Relaxed structures: Ni(001) on PbWO4(101) (scheelite structure)

The metal film is strained to fit the substrate, and the learned potential PET-MAD placed it. DFT then relaxed the substrate's upper half and the film's two nearest planes, with the rest of the film rigid.

The substrate's slab alone (16 O, 4 Pb and 4 W atoms), relaxed in r2SCAN+rVV10:
24
Lattice="2.0925 5.0349 0 -7.1036 0 0 0 0 26.8621" pbc="T T F"
O 0.214 3.898 5.5
Pb -4.394 4.64 5.634
O -2.516 3.131 6.036
O -4.438 0.892 6.412
W -0.858 3.158 6.676
O -0.282 1.444 6.915
O -4.953 3.486 7.589
W -4.372 1.792 7.921
O -0.746 4.036 8.241
O -2.745 1.899 8.644
O -5.393 0.873 9.067
Pb -0.826 0.343 9.182
Pb -2.202 3.912 10.389
O -4.782 3.238 10.479
O -0.352 2.3 10.931
O -2.322 0.164 11.332
W -5.814 2.382 11.645
O -5.24 0.689 11.99
O -2.772 2.765 12.655
W -2.192 1.058 12.89
O -5.71 3.324 13.133
O -0.526 1.087 13.52
Pb -3.713 4.576 13.933
O -3.253 0.318 14.068

The strained film alone (24 Ni atoms), relaxed in r2SCAN+rVV10:
24
Lattice="2.0925 5.0349 0 -7.1036 0 0 0 0 26.8621" pbc="T T F"
Ni -5.759 0.319 16.418
Ni -3.392 0.319 16.418
Ni -1.024 0.319 16.418
Ni -5.897 2.837 16.418
Ni -3.529 2.837 16.418
Ni -1.161 2.837 16.418
Ni -4.644 1.578 18.101
Ni -2.276 1.578 18.101
Ni 0.092 1.578 18.101
Ni -4.782 4.096 18.101
Ni -2.414 4.096 18.101
Ni -0.046 4.096 18.101
Ni -5.76 0.319 19.874
Ni -3.392 0.319 19.874
Ni -1.024 0.319 19.874
Ni -5.897 2.836 19.874
Ni -3.529 2.836 19.874
Ni -1.161 2.836 19.874
Ni -4.644 1.577 21.607
Ni -2.277 1.577 21.607
Ni 0.091 1.577 21.607
Ni -4.782 4.095 21.607
Ni -2.414 4.095 21.607
Ni -0.046 4.095 21.607
